Relaxed crystal structures

Lu4SiSe3 (I4/mmm), relaxed in r2SCAN:
{"group": "I4/mmm", "cell": {"a": 5.636, "c": 11.377}, "sites": [["Lu", "4c", 0, 0.5, 0], ["Lu", "4e", 0, 0, 0.2381], ["Si", "2a", 0, 0, 0], ["Se", "2b", 0, 0, 0.5], ["Se", "4d", 0, 0.5, 0.25]]}

Nd4GeTe3 (I4/mmm), relaxed in r2SCAN:
{"group": "I4/mmm", "cell": {"a": 6.297, "c": 12.687}, "sites": [["Nd", "4c", 0, 0.5, 0], ["Nd", "4e", 0, 0, 0.2315], ["Ge", "2a", 0, 0, 0], ["Te", "2b", 0, 0, 0.5], ["Te", "4d", 0, 0.5, 0.25]]}

Nd4InTe3 (I4/mmm), relaxed in r2SCAN:
{"group": "I4/mmm", "cell": {"a": 6.375, "c": 12.77}, "sites": [["Nd", "4c", 0, 0.5, 0], ["Nd", "4e", 0, 0, 0.246], ["In", "2a", 0, 0, 0], ["Te", "2b", 0, 0, 0.5], ["Te", "4d", 0, 0.5, 0.25]]}

Y4SbSe3 (I4/mmm), relaxed in r2SCAN:
{"group": "I4/mmm", "cell": {"a": 5.892, "c": 11.75}, "sites": [["Y", "4c", 0, 0.5, 0], ["Y", "4e", 0, 0, 0.2548], ["Sb", "2a", 0, 0, 0], ["Se", "2b", 0, 0, 0.5], ["Se", "4d", 0, 0.5, 0.25]]}

Y4SbSe3 (I4/mmm), relaxed in PBEsol:
{"group": "I4/mmm", "cell": {"a": 5.816, "c": 11.605}, "sites": [["Y", "4c", 0, 0.5, 0], ["Y", "4e", 0, 0, 0.256], ["Sb", "2a", 0, 0, 0], ["Se", "2b", 0, 0, 0.5], ["Se", "4d", 0, 0.5, 0.25]]}
